Relaxed structures: Ge0.875Sn0.125/Si0.03125Ge0.84375Sn0.125 on Ge(001)

Each layer is strained to the substrate's lattice, and an alloy is one quasirandom cell.

A superlattice of the two layers (Ge85SiSn10), relaxed in r2SCAN:
96
Lattice="7.9903 0 0 0 7.9903 0 0 0 35.085" pbc="T T T"
Ge 4.022 3.995 0.719
Ge 4.017 7.98 0.747
Ge 7.977 0.058 0.782
Ge 7.965 3.925 0.75
Ge 1.997 4.002 2.109
Ge 5.998 0 2.212
Ge 5.995 3.981 2.199
Ge 2.001 7.977 2.167
Ge 1.943 2.023 3.51
Ge 6.058 1.993 3.624
Ge 2.006 5.959 3.593
Ge 5.99 5.983 3.648
Ge 0.057 2.018 5.04
Ge 0.027 5.968 5.038
Sn 3.947 2.012 5.102
Ge 3.973 5.96 5.089
Ge 0.106 7.979 6.423
Ge 0.029 4.005 6.517
Ge 3.871 7.895 6.561
Ge 3.978 4.068 6.651
Sn 6.024 0.047 7.954
Ge 6.037 3.973 7.971
Ge 1.946 7.946 8.04
Ge 1.964 4.031 8.053
Ge 1.916 1.994 9.423
Ge 6.088 2.096 9.498
Sn 5.993 5.922 9.645
Ge 1.971 5.99 9.551
Ge 0.028 2.024 10.988
Sn 3.979 2.018 10.998
Ge 0.106 5.981 11.092
Ge 3.869 5.977 11.114
Ge 0.025 0.007 12.442
Ge 0.048 4.001 12.484
Ge 3.944 4.058 12.601
Ge 3.968 7.932 12.559
Ge 6.029 4.038 13.909
Ge 6.031 7.955 13.896
Ge 1.955 4.009 14.011
Ge 1.956 7.987 13.958
Ge 6.089 1.995 15.259
Ge 1.897 1.989 15.36
Ge 1.971 6.012 15.438
Ge 6.016 6.004 15.401
Sn 4.025 1.993 16.792
Ge 7.956 1.993 16.833
Ge 4.005 6.009 16.846
Ge 7.975 6.008 16.874
Ge 7.969 0.012 18.302
Ge 7.964 3.994 18.273
Ge 4.021 4.059 18.314
Ge 4.009 7.939 18.345
Ge 1.991 0.017 19.725
Ge 1.995 3.985 19.668
Ge 5.99 0.003 19.772
Ge 5.994 4.006 19.759
Ge 2.052 5.967 21.063
Ge 1.984 2.032 21.158
Ge 6 2.008 21.213
Ge 5.929 5.997 21.178
Ge 3.968 2.022 22.595
Ge 3.938 5.973 22.592
Ge 0.022 2.031 22.665
Sn 0.049 5.978 22.655
Ge 3.89 0.01 23.978
Ge 0.127 0.085 24.126
Ge 3.964 3.988 24.07
Ge 0.015 3.933 24.219
Ge 5.941 4.026 25.53
Sn 5.958 7.934 25.512
Ge 2.056 0.036 25.6
Ge 2.036 3.965 25.612
Ge 2.108 5.994 26.999
Ge 2.028 2 27.097
Ge 5.862 5.896 27.074
Sn 5.995 2.068 27.189
Sn 0.012 5.971 28.539
Si 3.965 5.968 28.53
Ge 3.892 2.01 28.635
Ge 0.128 2.013 28.656
Ge 3.945 4.02 29.996
Ge 3.97 7.955 29.955
Ge 0.027 0.057 30.098
Ge 0.051 3.934 30.14
Ge 5.948 0.029 31.421
Ge 5.949 3.958 31.435
Ge 2.047 3.986 31.537
Ge 2.045 7.987 31.485
Ge 5.896 5.995 32.792
Ge 5.961 1.986 32.919
Ge 2.1 6 32.893
Ge 2.032 1.978 32.959
Sn 7.961 5.998 34.323
Ge 4.011 1.982 34.404
Ge 7.979 1.981 34.358
Ge 4.03 5.997 34.367
